Relaxed surfaces of RbTlCa6Nb16O32 (P2)

Miller indices refer to the conventional cell with roughly a = 24.8 Å, b = 5.9 Å, c = 5.1 Å, beta = 91.9°. A slab's termination, or an adsorbate's site, needn't be the most stable one. Unless it was free, the lattice is the bulk crystal's, which may come from another functional.

A (10-1) slab (18 Ca, 48 Nb, 96 O, 3 Rb and 3 Tl atoms), relaxed in r2SCAN with the first 98 atoms held:
168
Lattice="5.8684 0 0 0 25.1754 0 0 0 33.0244" pbc="T T F"
O 0.685 8.481 12.291
O 3.649 8.554 12.272
Nb 3.66 23.046 12.496
Nb 0.743 23.051 12.518
Nb 2.202 17.063 12.62
Nb 5.113 17.061 12.593
Ca 4.785 0.919 12.745
Tl 1.691 13.507 12.745
Nb 2.202 9.951 12.871
Nb 5.113 9.953 12.897
Nb 0.743 3.963 12.973
Nb 3.66 3.968 12.994
O 0.685 18.533 13.199
O 3.649 18.46 13.218
O 2.208 5.366 13.598
O 5.172 5.426 13.574
O 0.71 16.014 13.659
O 3.658 16.009 13.666
Ca 4.789 20.272 13.81
O 3.649 24.602 13.948
O 0.687 24.67 13.946
O 5.173 2.804 14.055
O 2.21 2.872 14.054
Ca 1.069 7.202 14.191
O 5.144 11.433 14.339
O 2.197 11.462 14.341
O 0.687 22.048 14.427
O 3.652 22.108 14.403
O 5.172 8.935 14.803
O 2.207 9.014 14.785
Nb 2.2 23.505 15.008
Nb 5.117 23.511 15.029
Nb 0.742 17.522 15.104
Nb 3.654 17.524 15.128
Ca 1.074 1.379 15.257
Rb 4.759 13.966 15.257
Nb 0.742 10.411 15.409
Nb 3.654 10.409 15.385
Nb 2.2 4.428 15.506
Nb 5.117 4.422 15.484
O 2.207 18.919 15.728
O 5.172 18.998 15.71
O 3.652 5.825 16.11
O 0.687 5.885 16.086
O 2.197 16.471 16.173
O 5.144 16.5 16.174
Ca 1.069 20.731 16.322
O 2.21 25.061 16.459
O 5.173 25.129 16.458
O 0.687 3.263 16.567
O 3.649 3.331 16.565
Ca 4.789 7.661 16.703
O 3.658 11.924 16.847
O 0.71 11.919 16.854
O 5.172 22.507 16.939
O 2.208 22.567 16.915
O 0.685 9.4 17.314
O 3.649 9.473 17.295
Nb 0.743 23.97 17.541
Nb 3.66 23.965 17.519
Nb 2.202 17.982 17.642
Nb 5.113 17.98 17.616
Ca 4.785 1.838 17.768
Tl 1.691 14.426 17.768
Nb 2.202 10.87 17.893
Nb 5.113 10.872 17.92
Nb 0.743 4.882 17.995
Nb 3.66 4.887 18.017
O 3.649 19.379 18.241
O 0.685 19.452 18.222
O 2.208 6.285 18.621
O 5.172 6.345 18.597
O 0.71 16.934 18.682
O 3.658 16.928 18.689
Ca 4.789 21.191 18.833
O 3.649 0.346 18.971
O 0.687 0.413 18.969
O 5.173 3.723 19.078
O 2.21 3.791 19.076
Ca 1.069 8.121 19.213
O 2.197 12.382 19.363
O 5.144 12.352 19.362
O 3.652 23.027 19.426
O 0.687 22.967 19.45
O 2.207 9.933 19.808
O 5.172 9.854 19.826
Nb 2.2 24.425 20.03
Nb 0.742 18.441 20.127
Nb 5.117 24.43 20.052
Nb 3.654 18.443 20.151
Ca 1.074 2.298 20.279
Rb 4.759 14.886 20.279
Nb 0.742 11.33 20.432
Nb 3.654 11.328 20.408
Nb 2.2 5.347 20.528
Nb 5.117 5.341 20.507
O 5.172 19.917 20.732
O 2.207 19.839 20.751
Nb 0.74 3.045 8.073
Nb 3.692 3.055 8.12
O 2.186 4.461 8.566
O 5.187 4.462 8.56
O 2.191 1.9 9.043
O 5.189 1.896 9.04
Ca 0.94 6.367 9.193
O 5.125 10.43 9.427
O 2.224 10.512 9.469
Rb 4.033 12.866 9.788
O 5.236 7.964 9.889
O 2.182 8.065 9.855
Nb 0.738 16.715 10.145
Nb 3.696 16.782 10.162
Ca 0.979 0.371 10.31
Nb 3.646 9.434 10.296
Nb 0.749 9.49 10.331
Nb 2.197 3.502 10.501
Nb 5.121 3.499 10.485
O 2.184 18.112 10.664
O 5.203 18.123 10.669
O 2.236 15.581 10.961
O 5.131 15.579 10.974
O 0.695 4.946 11.056
O 3.654 4.885 11.095
Ca 0.969 19.939 11.363
O 0.693 2.339 11.543
O 2.195 24.166 11.543
O 5.223 24.227 11.519
O 3.65 2.423 11.551
Ca 4.756 6.756 11.717
O 0.71 10.969 11.815
O 3.67 10.961 11.781
O 5.219 21.608 12.001
O 2.195 21.672 12
O 3.665 6.723 21.027
O 0.637 6.787 21.026
O 5.143 17.453 21.227
O 2.19 17.439 21.264
Ca 1.095 21.647 21.298
O 2.21 0.795 21.473
O 5.167 0.878 21.481
O 0.637 4.166 21.505
O 3.664 4.227 21.482
Ca 4.878 8.466 21.67
O 2.205 23.508 21.93
O 0.709 12.838 21.978
O 3.642 12.829 21.978
O 5.167 23.447 21.969
O 0.662 10.319 22.386
O 3.67 10.324 22.383
Nb 0.74 24.896 22.539
Nb 3.663 24.891 22.523
Ca 4.883 2.848 22.714
Nb 5.12 18.916 22.682
Nb 2.214 19.011 22.71
Nb 2.168 11.694 22.833
Nb 5.117 11.733 22.851
O 0.64 20.438 23.134
O 3.693 20.349 23.164
Tl 2.111 15.897 23.394
O 3.631 17.897 23.573
O 0.761 17.954 23.605
Ca 4.933 22.041 23.841
O 0.671 1.326 23.981
O 3.669 1.321 23.978
O 0.673 23.934 24.466
O 3.674 23.936 24.46
Nb 2.168 0.168 24.903
Nb 5.12 0.178 24.95

A (001) slab (12 Ca, 32 Nb, 64 O, 2 Rb and 2 Tl atoms), relaxed in r2SCAN with the first 48 atoms held:
112
Lattice="5.8684 0 0 0 24.7708 0 0 0 27.5184" pbc="T T F"
O 2.21 1.647 11.608
O 5.173 1.58 11.596
Nb 2.2 21.777 11.621
Nb 5.117 21.777 11.643
O 2.208 4.181 11.668
O 5.172 4.245 11.656
Nb 2.202 8.818 11.885
Nb 5.113 8.816 11.911
Ca 1.069 18.794 12.346
Tl 1.691 12.326 12.483
Ca 1.074 24.712 12.483
Ca 1.069 5.859 12.62
Nb 2.202 15.834 13.081
Nb 5.113 15.837 13.055
Nb 2.2 2.876 13.345
Nb 5.117 2.875 13.323
O 5.172 20.408 13.31
O 2.208 20.471 13.298
O 2.21 23.006 13.358
O 5.173 23.073 13.37
O 5.172 7.432 13.572
O 2.207 7.513 13.57
O 2.197 10.001 13.631
O 5.144 9.972 13.624
O 0.71 14.596 13.887
O 3.658 14.589 13.892
O 0.685 17.155 13.947
O 3.649 17.08 13.951
O 0.687 1.521 14.148
O 3.649 1.587 14.16
O 3.652 4.122 14.22
O 0.687 4.186 14.209
Nb 0.743 21.718 14.196
Nb 3.66 21.718 14.173
Nb 3.654 8.758 14.44
Nb 0.742 8.755 14.464
Ca 4.789 18.735 14.898
Rb 4.759 12.267 15.035
Ca 4.785 24.652 15.035
Ca 4.789 5.799 15.173
Nb 0.742 15.78 15.607
Nb 3.654 15.777 15.631
Nb 0.743 2.816 15.875
Nb 3.66 2.816 15.898
O 0.687 20.349 15.862
O 3.652 20.412 15.851
O 3.649 22.947 15.911
O 0.687 23.013 15.923
Nb 5.121 16.023 8.058
Nb 2.172 16.059 8.09
Nb 5.121 2.988 8.343
Nb 2.166 2.986 8.391
O 0.714 14.764 8.686
O 3.649 14.771 8.691
O 0.664 17.314 8.808
O 3.673 17.311 8.802
O 0.669 1.66 9.053
O 3.671 1.665 9.059
O 0.672 4.275 9.111
O 3.673 4.274 9.118
Rb 4.845 12.223 9.938
Ca 4.899 18.968 9.852
Ca 4.876 24.685 9.989
Ca 4.874 6.02 10.136
Nb 0.738 15.915 10.525
Nb 3.662 15.931 10.535
Nb 0.741 2.935 10.794
Nb 3.663 2.936 10.81
O 0.644 20.474 10.844
O 3.67 20.535 10.854
O 0.639 23.128 10.908
O 3.667 23.067 10.92
O 0.618 7.458 11.124
O 3.656 7.554 11.137
O 0.711 10.01 11.204
O 3.645 10.05 11.255
O 2.208 14.669 11.311
O 5.133 14.679 11.308
O 2.21 17.149 11.405
O 5.171 17.244 11.385
O 0.688 7.365 16.136
O 3.648 7.453 16.116
O 0.722 9.94 16.205
O 3.651 9.939 16.196
O 2.208 14.514 16.274
O 5.156 14.628 16.348
O 2.2 17.021 16.396
O 5.245 17.154 16.382
O 2.193 1.527 16.6
O 5.221 1.466 16.611
O 2.19 4.059 16.662
O 5.216 4.12 16.673
Nb 2.196 21.657 16.709
Nb 5.118 21.658 16.725
Nb 2.198 8.68 16.981
Nb 5.117 8.694 16.993
Ca 0.981 18.57 17.387
Tl 1.525 12.515 17.511
Ca 0.984 24.678 17.531
Ca 0.963 5.631 17.66
O 2.187 20.32 18.401
O 5.188 20.319 18.407
O 2.189 22.928 18.46
O 5.191 22.933 18.465
O 2.183 7.284 18.713
O 5.198 7.279 18.704
O 2.22 9.811 18.846
O 5.134 9.813 18.845
Nb 3.694 21.607 19.128
Nb 0.739 21.605 19.175
Nb 3.689 8.524 19.43
Nb 0.736 8.572 19.457
